Relaxed structures from a DFT study of an adatom of Cr on free-standing monolayer 2H-WSe2

They can include metastable forms and reference structures, such as a clean host or a free molecule. Learned potentials proposed many of the starting structures, and made any amorphous part.

A slab (CrSe72W36, net moment 6 μB), relaxed in HSE06:
109
Lattice="19.7233 0 0 -9.8616 17.0809 0 0 0 19" pbc="T T F"
Se 0.001 1.891 6.768
Se 3.289 1.897 6.759
Se 6.576 1.898 6.758
Se 9.863 1.897 6.757
Se 13.149 1.898 6.758
Se 16.436 1.897 6.759
Se -1.643 4.741 6.762
Se 1.643 4.741 6.762
Se 4.931 4.745 6.757
Se 8.219 4.744 6.756
Se 11.506 4.744 6.757
Se 14.793 4.746 6.758
Se -3.287 7.592 6.76
Se -0.001 7.591 6.761
Se 3.286 7.591 6.76
Se 6.574 7.59 6.757
Se 9.862 7.59 6.757
Se 13.15 7.591 6.758
Se -4.933 10.441 6.763
Se -1.645 10.439 6.762
Se 1.644 10.439 6.761
Se 4.933 10.44 6.762
Se 8.218 10.436 6.759
Se 11.504 10.437 6.76
Se -6.58 13.288 6.768
Se -3.29 13.286 6.763
Se 0 13.285 6.76
Se 3.29 13.286 6.762
Se 6.58 13.287 6.768
Se 9.862 13.29 6.771
Se -8.222 16.128 6.771
Se -4.93 16.133 6.76
Se -1.643 16.131 6.759
Se 1.643 16.131 6.758
Se 4.931 16.133 6.759
Se 8.223 16.128 6.771
W 3.292 0.003 8.417
W 6.577 0.001 8.42
W 9.862 0 8.42
W 13.147 0.001 8.42
W 16.432 0.002 8.417
W 1.648 2.843 8.425
W 4.934 2.849 8.419
W 8.22 2.847 8.419
W 11.505 2.847 8.419
W 14.792 2.849 8.419
W 18.078 2.844 8.424
W -3.287 5.693 8.421
W 0 5.693 8.423
W 3.288 5.693 8.42
W 6.576 5.693 8.419
W 9.862 5.692 8.418
W 13.149 5.693 8.419
W -4.931 8.54 8.422
W -1.644 8.54 8.422
W 1.643 8.54 8.422
W 4.931 8.539 8.421
W 8.217 8.537 8.419
W 11.506 8.538 8.42
W -3.288 11.388 8.424
W 0 11.388 8.423
W 3.287 11.387 8.423
W 6.578 11.385 8.425
W 9.861 11.381 8.417
W 13.144 11.386 8.426
W -8.219 14.234 8.438
W -4.932 14.237 8.426
W -1.643 14.234 8.422
W 1.644 14.235 8.422
W 4.932 14.238 8.425
W 8.22 14.234 8.438
W -9.861 17.078 8.438
Se 0.001 1.904 10.092
Se 3.294 1.9 10.085
Se 6.577 1.899 10.08
Se 9.863 1.899 10.081
Se 13.148 1.899 10.08
Se 16.431 1.899 10.084
Se -1.645 4.744 10.083
Se 1.645 4.744 10.083
Se 4.933 4.745 10.082
Se 8.219 4.744 10.08
Se 11.505 4.744 10.08
Se 14.792 4.745 10.082
Se -3.288 7.591 10.083
Se 0 7.591 10.084
Se 3.287 7.59 10.082
Se 6.575 7.589 10.082
Se 9.861 7.588 10.08
Se 13.149 7.59 10.082
Se -4.932 10.437 10.084
Se -1.644 10.438 10.084
Se 1.643 10.438 10.084
Se 4.931 10.436 10.083
Se 8.219 10.431 10.084
Se 11.503 10.432 10.085
Se -6.569 13.281 10.094
Se -3.286 13.286 10.084
Se 0.001 13.286 10.083
Se 3.287 13.286 10.084
Se 6.569 13.281 10.092
Se 9.861 13.286 10.106
Se -8.219 16.131 10.106
Se -4.926 16.137 10.085
Se -1.642 16.133 10.082
Se 1.643 16.133 10.082
Se 4.927 16.136 10.084
Se 8.22 16.131 10.105
Cr 9.861 15.186 12.244

A slab (CrSe72W36, charge +2, net moment 4 μB), relaxed in HSE06:
109
Lattice="19.7233 0 0 -9.8616 17.0809 0 0 0 19" pbc="T T F"
Se 6.573 1.897 6.941
Se 9.864 1.901 6.936
Se 13.155 1.899 6.942
Se 4.932 4.744 6.943
Se 8.222 4.743 6.935
Se 11.505 4.743 6.935
Se 14.792 4.745 6.944
Se -3.29 7.589 6.937
Se -0.001 7.588 6.942
Se 3.291 7.588 6.937
Se 6.574 7.588 6.935
Se 9.861 7.592 6.934
Se 13.15 7.591 6.936
Se -4.933 10.441 6.937
Se -1.643 10.438 6.936
Se 1.643 10.437 6.936
Se 4.932 10.44 6.937
Se 8.222 10.436 6.942
Se 11.501 10.436 6.943
Se -3.293 13.286 6.941
Se 0 13.289 6.936
Se 3.295 13.287 6.94
Se -1.642 16.133 6.939
Se 1.646 16.132 6.939
Se 0.001 1.894 6.987
Se 3.292 1.897 6.956
Se 16.435 1.898 6.956
Se -1.643 4.739 6.95
Se 1.644 4.737 6.95
Se -6.577 13.285 6.953
Se 6.579 13.284 6.953
Se 9.862 13.283 6.954
Se -8.222 16.13 6.986
Se -4.934 16.137 6.952
Se 4.937 16.138 6.953
Se 8.226 16.132 6.986
W 0.002 0 8.648
W 3.299 0.009 8.629
W 6.581 0 8.608
W 9.864 0.004 8.6
W 13.144 0.003 8.608
W 16.428 0.009 8.629
W 8.218 2.846 8.601
W 11.509 2.846 8.601
W 1.665 2.852 8.628
W 4.939 2.85 8.613
W 14.789 2.851 8.614
W 18.061 2.855 8.629
W -3.286 5.696 8.607
W 0.002 5.693 8.612
W 3.288 5.695 8.607
W 6.582 5.692 8.601
W 9.864 5.696 8.599
W 13.143 5.695 8.601
W -4.931 8.543 8.6
W -1.649 8.54 8.601
W 1.648 8.538 8.6
W 4.933 8.542 8.6
W 8.216 8.535 8.601
W 11.506 8.534 8.602
W -3.287 11.385 8.601
W 0.001 11.392 8.598
W 3.285 11.386 8.601
W 6.575 11.377 8.607
W 9.861 11.384 8.614
W 13.147 11.379 8.608
W -4.93 14.237 8.613
W -1.646 14.233 8.601
W 1.647 14.232 8.601
W 4.932 14.237 8.612
W 8.221 14.214 8.629
W 11.503 14.212 8.629
Se 0.001 1.948 10.292
Se 3.31 1.907 10.289
Se 6.586 1.898 10.272
Se 9.863 1.901 10.264
Se 13.142 1.9 10.272
Se 16.418 1.908 10.29
Se 8.224 4.745 10.264
Se 11.502 4.745 10.265
Se -1.65 4.764 10.28
Se 1.652 4.763 10.279
Se 4.939 4.754 10.269
Se 14.785 4.756 10.27
Se -3.291 7.596 10.267
Se 0 7.6 10.265
Se 3.292 7.596 10.266
Se 6.574 7.588 10.265
Se 9.861 7.589 10.265
Se 13.15 7.591 10.265
Se -4.927 10.435 10.267
Se -1.64 10.439 10.262
Se 1.641 10.437 10.262
Se 4.926 10.435 10.266
Se 8.216 10.425 10.271
Se 11.506 10.424 10.271
Se -6.559 13.266 10.278
Se -3.282 13.28 10.268
Se 0.001 13.286 10.263
Se 3.284 13.281 10.268
Se 6.561 13.265 10.277
Se 9.862 13.263 10.292
Se -8.176 16.104 10.293
Se -4.909 16.131 10.279
Se -1.634 16.13 10.266
Se 1.638 16.13 10.266
Se 4.911 16.132 10.278
Se 8.18 16.105 10.294
Cr 0.005 0.005 12.066

A slab (CrSe72W36, charge -1, net moment 5 μB), relaxed in r2SCAN+rVV10:
109
Lattice="19.7951 0 0 -9.8975 17.143 0 0 0 19" pbc="T T F"
Se 3.299 1.904 6.943
Se 6.598 1.905 6.938
Se 9.898 1.904 6.929
Se 13.198 1.905 6.938
Se 16.497 1.904 6.943
Se -1.649 4.753 6.947
Se 1.65 4.753 6.947
Se 4.95 4.76 6.938
Se 8.248 4.761 6.931
Se 11.548 4.761 6.931
Se 14.846 4.76 6.938
Se -3.297 7.618 6.935
Se 0.001 7.614 6.935
Se 3.299 7.618 6.935
Se 6.599 7.619 6.929
Se 9.898 7.619 6.931
Se 13.197 7.618 6.929
Se -4.948 10.477 6.935
Se -1.65 10.476 6.934
Se 1.651 10.476 6.933
Se 4.95 10.478 6.935
Se 8.25 10.476 6.937
Se 11.546 10.476 6.938
Se -6.606 13.338 6.947
Se -3.303 13.336 6.935
Se 0 13.335 6.934
Se 3.304 13.336 6.935
Se 6.608 13.337 6.947
Se 9.898 13.334 6.944
Se -4.956 16.195 6.948
Se -1.65 16.19 6.935
Se 1.652 16.19 6.935
Se 4.957 16.195 6.948
Se 0 1.89 6.979
Se -8.26 16.198 6.979
Se 8.262 16.198 6.979
W 3.306 0.016 8.617
W 6.603 0.001 8.6
W 9.898 0.004 8.596
W 13.193 0.001 8.6
W 16.491 0.016 8.617
W 1.668 2.855 8.617
W 4.949 2.856 8.603
W 8.254 2.857 8.595
W 11.542 2.857 8.595
W 14.848 2.857 8.603
W 18.128 2.855 8.617
W -3.302 5.717 8.6
W 0 5.717 8.605
W 3.303 5.717 8.6
W 6.602 5.719 8.595
W 9.898 5.714 8.593
W 13.194 5.719 8.595
W -1.645 8.571 8.597
W 1.647 8.571 8.596
W 4.954 8.569 8.595
W 8.246 8.566 8.595
W 11.55 8.566 8.595
W 14.843 8.569 8.595
W -6.597 11.424 8.6
W -3.297 11.432 8.597
W 0.001 11.428 8.595
W 3.299 11.432 8.597
W 6.599 11.424 8.6
W 9.898 11.429 8.603
W -4.946 14.285 8.606
W -1.652 14.283 8.597
W 1.653 14.283 8.597
W 4.948 14.284 8.606
W 8.259 14.273 8.617
W 11.537 14.273 8.617
W 0 -0.001 8.659
Se 3.315 1.913 10.287
Se 6.607 1.908 10.261
Se 9.898 1.905 10.261
Se 13.19 1.908 10.261
Se 16.482 1.913 10.287
Se 0 1.953 10.307
Se -1.656 4.773 10.268
Se 1.657 4.773 10.268
Se 4.956 4.766 10.261
Se 8.25 4.762 10.257
Se 11.546 4.763 10.257
Se 14.84 4.767 10.261
Se -3.299 7.623 10.259
Se 0.001 7.623 10.263
Se 3.301 7.623 10.258
Se 6.6 7.618 10.261
Se 9.898 7.617 10.257
Se 13.197 7.618 10.261
Se -4.945 10.473 10.259
Se -1.649 10.476 10.258
Se 1.65 10.476 10.258
Se 4.946 10.473 10.259
Se 8.248 10.468 10.261
Se 11.549 10.468 10.261
Se -6.592 13.322 10.269
Se -3.295 13.331 10.264
Se 0.001 13.333 10.258
Se 3.296 13.331 10.264
Se 6.593 13.322 10.269
Se 9.898 13.316 10.286
Se -8.206 16.167 10.308
Se -4.935 16.19 10.269
Se -1.645 16.189 10.259
Se 1.646 16.189 10.259
Se 4.937 16.19 10.268
Se 8.207 16.166 10.308
Cr 0.001 0.002 12.071

A slab (CrSe72W36, charge -1, net moment 7 μB), relaxed in r2SCAN+rVV10:
109
Lattice="19.7951 0 0 -9.8975 17.143 0 0 0 19" pbc="T T F"
Se 0.002 1.897 6.946
Se 3.301 1.903 6.938
Se 6.599 1.904 6.932
Se 9.9 1.904 6.932
Se 13.199 1.903 6.937
Se 16.497 1.897 6.947
Se -1.648 4.757 6.939
Se 1.65 4.76 6.935
Se 4.951 4.761 6.933
Se 8.25 4.762 6.932
Se 11.548 4.761 6.933
Se 14.848 4.76 6.935
Se -3.298 7.618 6.934
Se 0.003 7.618 6.934
Se 3.302 7.62 6.935
Se 6.601 7.62 6.937
Se 9.898 7.619 6.938
Se 13.198 7.62 6.935
Se -4.951 10.478 6.939
Se -1.647 10.477 6.934
Se 1.655 10.479 6.939
Se 4.957 10.479 6.947
Se 8.25 10.477 6.95
Se 11.542 10.479 6.947
Se -6.603 13.337 6.947
Se -3.299 13.334 6.935
Se 0.003 13.333 6.935
Se 3.307 13.338 6.947
Se -8.247 16.19 6.95
Se -4.948 16.19 6.937
Se -1.648 16.191 6.933
Se 1.652 16.19 6.938
Se 4.952 16.189 6.95
Se 6.612 13.34 6.979
Se 9.887 13.339 6.979
Se 8.251 16.176 6.979
W 0.014 0.003 8.618
W 3.306 0.002 8.604
W 6.601 0.001 8.596
W 9.898 0.001 8.596
W 13.194 0.003 8.604
W 16.486 0.001 8.619
W -1.647 2.855 8.606
W 1.654 2.859 8.601
W 4.952 2.857 8.596
W 8.25 2.857 8.594
W 11.547 2.857 8.596
W 14.844 2.859 8.602
W -3.298 5.714 8.598
W 0.002 5.714 8.597
W 3.301 5.714 8.596
W 6.601 5.712 8.596
W 9.899 5.712 8.596
W 13.198 5.714 8.596
W -4.947 8.57 8.598
W -1.648 8.571 8.596
W 1.652 8.571 8.598
W 4.95 8.567 8.602
W 8.25 8.565 8.604
W 11.55 8.567 8.602
W -6.598 11.429 8.607
W -3.296 11.429 8.598
W 0.001 11.429 8.598
W 3.302 11.43 8.607
W 6.604 11.417 8.619
W 9.896 11.417 8.619
W -8.238 14.295 8.618
W -4.943 14.287 8.602
W -1.648 14.286 8.596
W 1.647 14.286 8.602
W 4.942 14.294 8.618
W 8.25 14.285 8.657
Se 0.009 1.917 10.272
Se 3.307 1.909 10.263
Se 6.602 1.906 10.258
Se 9.897 1.905 10.258
Se 13.193 1.909 10.264
Se 16.49 1.917 10.271
Se -1.648 4.766 10.262
Se 1.652 4.765 10.261
Se 4.951 4.761 10.258
Se 8.25 4.76 10.258
Se 11.548 4.761 10.259
Se 14.847 4.765 10.261
Se -3.297 7.619 10.259
Se 0.001 7.619 10.259
Se 3.298 7.616 10.261
Se 6.598 7.611 10.264
Se 9.901 7.611 10.264
Se 13.201 7.616 10.261
Se -4.943 10.474 10.262
Se -1.647 10.475 10.259
Se 1.648 10.474 10.262
Se 4.943 10.463 10.272
Se 8.25 10.459 10.283
Se 11.556 10.463 10.272
Se -6.582 13.333 10.271
Se -3.294 13.333 10.261
Se -0.002 13.332 10.261
Se 3.286 13.333 10.272
Se 6.559 13.31 10.311
Se 9.94 13.309 10.31
Se -8.232 16.199 10.283
Se -4.94 16.192 10.264
Se -1.648 16.191 10.259
Se 1.644 16.193 10.263
Se 4.936 16.198 10.283
Se 8.25 16.237 10.31
Cr 8.247 14.285 12.068

A slab (CrSe72W36, charge -1, net moment 5 μB), relaxed in r2SCAN+rVV10:
109
Lattice="19.7951 0 0 -9.8975 17.143 0 0 0 19" pbc="T T F"
Se 0.003 1.896 6.847
Se 3.302 1.905 6.834
Se 6.6 1.904 6.832
Se 9.901 1.904 6.829
Se 13.199 1.904 6.832
Se 16.498 1.905 6.834
Se -1.646 4.758 6.839
Se 1.651 4.757 6.839
Se 4.951 4.763 6.832
Se 8.25 4.762 6.829
Se 11.55 4.761 6.829
Se 14.85 4.762 6.832
Se -3.296 7.618 6.835
Se 0.003 7.618 6.836
Se 3.301 7.619 6.835
Se 6.599 7.619 6.831
Se 9.9 7.619 6.831
Se 13.2 7.619 6.831
Se -4.948 10.479 6.838
Se -1.648 10.476 6.836
Se 1.653 10.476 6.836
Se 4.954 10.479 6.839
Se 8.25 10.476 6.835
Se 11.55 10.474 6.834
Se -6.603 13.337 6.846
Se -3.301 13.334 6.838
Se 0.003 13.333 6.835
Se 3.306 13.335 6.838
Se 6.607 13.336 6.847
Se -4.945 16.19 6.835
Se -1.647 16.19 6.832
Se 1.652 16.188 6.832
Se 4.952 16.191 6.836
Se 9.9 13.337 6.852
Se -8.249 16.188 6.852
Se 8.253 16.188 6.853
W 0.003 0 8.519
W 3.311 0.006 8.495
W 6.604 -0.001 8.495
W 9.901 0.001 8.493
W 13.195 -0.001 8.495
W 16.489 0.007 8.495
W 1.655 2.853 8.503
W 4.952 2.858 8.495
W 8.252 2.857 8.492
W 11.548 2.857 8.492
W 14.848 2.859 8.495
W 18.145 2.853 8.504
W -3.298 5.713 8.497
W 0.004 5.714 8.5
W 3.302 5.714 8.497
W 6.602 5.715 8.493
W 9.9 5.713 8.492
W 13.199 5.714 8.493
W -4.948 8.57 8.497
W -1.647 8.571 8.498
W 1.652 8.571 8.498
W 4.952 8.57 8.497
W 8.249 8.568 8.495
W 11.551 8.568 8.495
W -3.296 11.43 8.499
W 0.002 11.428 8.498
W 3.303 11.43 8.5
W 6.604 11.427 8.503
W 9.902 11.418 8.495
W 13.194 11.427 8.503
W -8.246 14.285 8.518
W -4.947 14.289 8.503
W -1.647 14.286 8.497
W 1.652 14.286 8.497
W 4.952 14.289 8.504
W 8.251 14.285 8.518
Se 0.003 1.911 10.174
Se 3.309 1.909 10.164
Se 6.604 1.906 10.155
Se 9.9 1.906 10.155
Se 13.195 1.906 10.155
Se 16.49 1.908 10.164
Se -1.649 4.763 10.161
Se 1.654 4.762 10.161
Se 4.955 4.763 10.158
Se 8.251 4.761 10.155
Se 11.549 4.761 10.155
Se 14.847 4.763 10.158
Se -3.298 7.618 10.159
Se 0.003 7.619 10.161
Se 3.302 7.619 10.159
Se 6.601 7.616 10.158
Se 9.9 7.615 10.155
Se 13.199 7.616 10.158
Se -4.945 10.475 10.161
Se -1.647 10.476 10.161
Se 1.652 10.476 10.16
Se 4.952 10.473 10.161
Se 8.251 10.468 10.163
Se 11.549 10.466 10.163
Se -6.59 13.329 10.173
Se -3.295 13.334 10.161
Se 0.003 13.334 10.159
Se 3.3 13.335 10.162
Se 6.595 13.329 10.174
Se 9.901 13.324 10.185
Se -8.238 16.194 10.185
Se -4.939 16.195 10.163
Se -1.645 16.192 10.158
Se 1.65 16.191 10.158
Se 4.945 16.196 10.163
Se 8.243 16.195 10.186
Cr 9.899 15.236 12.171

A slab (CrSe72W36, charge -1, net moment 5 μB), relaxed in r2SCAN+rVV10:
109
Lattice="19.7951 0 0 -9.8975 17.143 0 0 0 19" pbc="T T F"
Se 3.298 1.903 6.945
Se 6.597 1.906 6.937
Se 9.898 1.906 6.931
Se 13.198 1.906 6.937
Se 16.498 1.903 6.945
Se -1.65 4.754 6.946
Se 1.651 4.753 6.946
Se 4.949 4.761 6.937
Se 8.247 4.762 6.932
Se 11.548 4.761 6.932
Se 14.847 4.761 6.937
Se -3.298 7.618 6.934
Se 0 7.614 6.937
Se 3.299 7.618 6.935
Se 6.599 7.619 6.931
Se 9.898 7.62 6.932
Se 13.197 7.619 6.931
Se -4.95 10.478 6.935
Se -1.65 10.475 6.934
Se 1.651 10.475 6.934
Se 4.95 10.478 6.935
Se 8.249 10.477 6.937
Se 11.546 10.477 6.937
Se -6.605 13.337 6.946
Se -3.303 13.336 6.937
Se 0 13.335 6.934
Se 3.304 13.336 6.937
Se 6.606 13.337 6.947
Se 9.898 13.336 6.947
Se -4.955 16.195 6.947
Se -1.651 16.191 6.934
Se 1.652 16.191 6.934
Se 4.956 16.195 6.947
Se 0.001 1.891 6.981
Se -8.26 16.197 6.981
Se 8.261 16.197 6.981
W 3.307 0.013 8.618
W 6.603 0.002 8.6
W 9.898 0.003 8.595
W 13.193 0.002 8.601
W 16.488 0.013 8.618
W 1.668 2.858 8.618
W 4.949 2.858 8.603
W 8.252 2.857 8.595
W 11.544 2.858 8.595
W 14.846 2.858 8.603
W 18.129 2.858 8.617
W -3.302 5.717 8.6
W 0 5.714 8.606
W 3.303 5.717 8.6
W 6.6 5.717 8.595
W 9.898 5.714 8.593
W 13.195 5.717 8.595
W -1.648 8.57 8.597
W 1.649 8.57 8.597
W 4.952 8.57 8.595
W 8.247 8.569 8.595
W 11.549 8.569 8.595
W 14.844 8.57 8.595
W -6.598 11.425 8.601
W -3.299 11.431 8.597
W 0 11.429 8.595
W 3.3 11.43 8.597
W 6.598 11.425 8.601
W 9.898 11.427 8.604
W -4.948 14.286 8.606
W -1.651 14.286 8.597
W 1.652 14.285 8.597
W 4.949 14.286 8.606
W 8.255 14.272 8.618
W 11.541 14.272 8.618
W 0 0 8.66
Se 3.314 1.913 10.286
Se 6.606 1.908 10.261
Se 9.898 1.907 10.259
Se 13.19 1.908 10.262
Se 16.482 1.913 10.285
Se 0.001 1.954 10.306
Se -1.656 4.774 10.27
Se 1.657 4.774 10.27
Se 4.955 4.767 10.262
Se 8.25 4.763 10.256
Se 11.546 4.763 10.256
Se 14.841 4.767 10.262
Se -3.3 7.623 10.26
Se 0 7.623 10.262
Se 3.301 7.623 10.26
Se 6.6 7.618 10.259
Se 9.898 7.617 10.256
Se 13.196 7.618 10.259
Se -4.946 10.473 10.259
Se -1.649 10.476 10.257
Se 1.65 10.476 10.257
Se 4.947 10.473 10.26
Se 8.247 10.468 10.262
Se 11.549 10.468 10.262
Se -6.59 13.321 10.27
Se -3.295 13.332 10.262
Se 0 13.333 10.257
Se 3.296 13.332 10.262
Se 6.591 13.321 10.271
Se 9.898 13.317 10.284
Se -8.207 16.166 10.308
Se -4.934 16.191 10.27
Se -1.646 16.19 10.259
Se 1.646 16.19 10.259
Se 4.935 16.191 10.27
Se 8.207 16.167 10.309
Cr 0 0.003 12.069

A slab (CrSe72W36, charge -2, net moment 6 μB), relaxed in r2SCAN+rVV10:
109
Lattice="19.7951 0 0 -9.8975 17.143 0 0 0 19" pbc="T T F"
Se -0.003 1.903 6.948
Se 6.596 1.902 6.934
Se 13.194 1.903 6.948
Se 4.944 4.759 6.947
Se 8.248 4.758 6.947
Se -3.302 7.612 6.94
Se 3.296 7.617 6.934
Se 6.596 7.619 6.948
Se 9.896 7.617 6.934
Se -6.605 13.334 6.94
Se 0.002 13.334 6.94
Se 6.596 13.331 6.948
Se 3.294 1.905 6.954
Se 9.897 1.905 6.954
Se 16.493 1.889 7.006
Se -1.654 4.75 6.966
Se 14.846 4.75 6.966
Se 1.648 4.757 6.954
Se 11.544 4.756 6.954
Se -0.003 7.617 6.951
Se 13.195 7.617 6.951
Se -4.954 10.473 6.95
Se -1.65 10.473 6.95
Se 1.647 10.475 6.951
Se 4.95 10.475 6.954
Se 8.242 10.475 6.954
Se 11.545 10.475 6.951
Se -3.302 13.334 6.95
Se 3.304 13.338 6.966
Se 9.887 13.338 6.966
Se -8.26 16.192 6.966
Se -4.952 16.188 6.951
Se -1.652 16.188 6.951
Se 1.657 16.192 6.966
Se 4.958 16.195 7.005
Se 8.234 16.195 7.006
W 0.009 0.032 8.634
W 3.3 -0.001 8.614
W 6.596 0.013 8.607
W 9.891 -0.001 8.613
W 13.184 0.032 8.634
W -1.617 2.848 8.634
W 1.636 2.849 8.617
W 4.961 2.848 8.607
W 8.231 2.848 8.607
W 11.555 2.849 8.617
W 14.809 2.847 8.634
W -3.301 5.728 8.62
W 0.001 5.715 8.613
W 3.298 5.728 8.607
W 6.596 5.712 8.605
W 9.894 5.728 8.607
W 13.191 5.715 8.613
W -4.938 8.562 8.609
W -1.665 8.562 8.609
W 1.66 8.562 8.607
W 4.933 8.56 8.607
W 8.259 8.56 8.607
W 11.532 8.562 8.607
W -6.601 11.441 8.609
W -3.302 11.427 8.607
W -0.002 11.442 8.609
W 3.296 11.422 8.613
W 6.596 11.439 8.617
W 9.896 11.422 8.613
W -8.237 14.276 8.62
W -4.964 14.276 8.609
W -1.639 14.276 8.609
W 1.633 14.276 8.62
W 4.97 14.257 8.634
W 8.221 14.257 8.634
W 6.595 17.141 8.682
Se 0.016 1.913 10.314
Se 3.304 1.908 10.271
Se 6.596 1.903 10.28
Se 9.887 1.907 10.271
Se 13.176 1.913 10.314
Se 16.493 1.96 10.32
Se -1.647 4.773 10.28
Se 1.655 4.764 10.271
Se 4.947 4.76 10.264
Se 8.245 4.76 10.264
Se 11.537 4.764 10.271
Se 14.838 4.773 10.28
Se -3.302 7.623 10.284
Se -0.001 7.623 10.268
Se 3.297 7.617 10.28
Se 6.596 7.616 10.264
Se 9.895 7.617 10.28
Se 13.193 7.623 10.268
Se -4.952 10.474 10.266
Se -1.651 10.474 10.266
Se 1.643 10.47 10.268
Se 4.946 10.465 10.271
Se 8.245 10.465 10.271
Se 11.549 10.47 10.268
Se -6.596 13.329 10.284
Se -3.302 13.332 10.266
Se -0.007 13.329 10.284
Se 3.288 13.32 10.28
Se 6.596 13.31 10.314
Se 9.903 13.32 10.28
Se -8.236 16.187 10.28
Se -4.946 16.187 10.268
Se -1.658 16.187 10.268
Se 1.633 16.187 10.28
Se 4.897 16.16 10.32
Se 8.295 16.16 10.32
Cr 16.492 -0.001 12.066

A slab (CrSe72W36, charge -2, net moment 4 μB), relaxed in r2SCAN+rVV10:
109
Lattice="19.7951 0 0 -9.8975 17.143 0 0 0 19" pbc="T T F"
Se 3.298 1.903 6.942
Se 9.896 1.903 6.929
Se 16.495 1.903 6.943
Se 4.948 4.757 6.948
Se 8.244 4.76 6.944
Se 11.548 4.759 6.942
Se -3.301 7.618 6.947
Se -0.001 7.613 6.935
Se 3.297 7.618 6.947
Se 6.597 7.618 6.929
Se 9.896 7.62 6.943
Se 13.196 7.618 6.929
Se -4.95 10.476 6.945
Se -1.654 10.474 6.946
Se 1.65 10.474 6.944
Se 4.947 10.476 6.947
Se 8.25 10.476 6.948
Se -3.305 13.335 6.935
Se -0.002 13.335 6.946
Se 3.303 13.335 6.935
Se 9.897 13.334 6.944
Se -1.652 16.189 6.945
Se 1.648 16.189 6.947
Se -0.002 1.89 7.001
Se 6.594 1.906 6.951
Se 13.198 1.906 6.951
Se -1.649 4.751 6.96
Se 1.645 4.751 6.962
Se 14.844 4.758 6.951
Se 11.542 10.477 6.951
Se -6.608 13.339 6.961
Se 6.604 13.339 6.962
Se -8.261 16.197 7
Se -4.96 16.193 6.962
Se 4.957 16.193 6.961
Se 8.259 16.197 7.001
W 3.307 0.033 8.629
W 6.602 -0.001 8.609
W 9.894 0.015 8.603
W 13.193 -0.001 8.609
W 16.484 0.033 8.629
W 1.685 2.846 8.629
W 8.263 2.848 8.603
W 14.859 2.848 8.613
W 18.108 2.849 8.629
W 4.934 2.85 8.613
W 11.529 2.851 8.603
W -0.004 5.73 8.615
W 3.303 5.714 8.609
W 6.597 5.73 8.602
W 9.898 5.712 8.6
W 13.191 5.73 8.603
W 16.493 5.715 8.609
W -1.636 8.562 8.604
W 1.634 8.565 8.604
W 4.962 8.561 8.603
W 8.233 8.562 8.603
W 11.56 8.56 8.603
W 14.83 8.564 8.603
W -6.597 11.423 8.609
W -3.302 11.443 8.605
W 0.001 11.426 8.603
W 3.295 11.443 8.604
W 6.599 11.423 8.609
W 9.894 11.442 8.613
W -4.936 14.276 8.615
W -1.665 14.278 8.604
W 1.662 14.275 8.604
W 4.933 14.278 8.615
W 8.271 14.259 8.629
W 11.522 14.261 8.63
W 0 -0.002 8.677
Se 3.316 1.913 10.31
Se 6.604 1.908 10.265
Se 9.896 1.904 10.276
Se 13.187 1.909 10.265
Se 16.477 1.914 10.31
Se -0.002 1.96 10.314
Se -1.656 4.774 10.276
Se 1.653 4.774 10.273
Se 4.955 4.765 10.267
Se 8.247 4.761 10.258
Se 11.545 4.761 10.261
Se 14.837 4.765 10.265
Se -3.303 7.624 10.263
Se -0.001 7.624 10.28
Se 3.299 7.624 10.262
Se 6.598 7.618 10.276
Se 9.896 7.617 10.259
Se 13.195 7.618 10.276
Se -4.946 10.471 10.265
Se -1.652 10.475 10.261
Se 1.649 10.475 10.263
Se 4.943 10.471 10.262
Se 8.247 10.466 10.268
Se 11.545 10.466 10.265
Se -6.591 13.321 10.275
Se -3.295 13.329 10.28
Se -0.002 13.333 10.261
Se 3.293 13.329 10.28
Se 6.588 13.321 10.275
Se 9.897 13.312 10.309
Se -8.201 16.162 10.316
Se -4.936 16.188 10.275
Se -1.645 16.188 10.265
Se 1.642 16.188 10.262
Se 4.934 16.188 10.276
Se 8.198 16.162 10.314
Cr 19.789 0 12.071
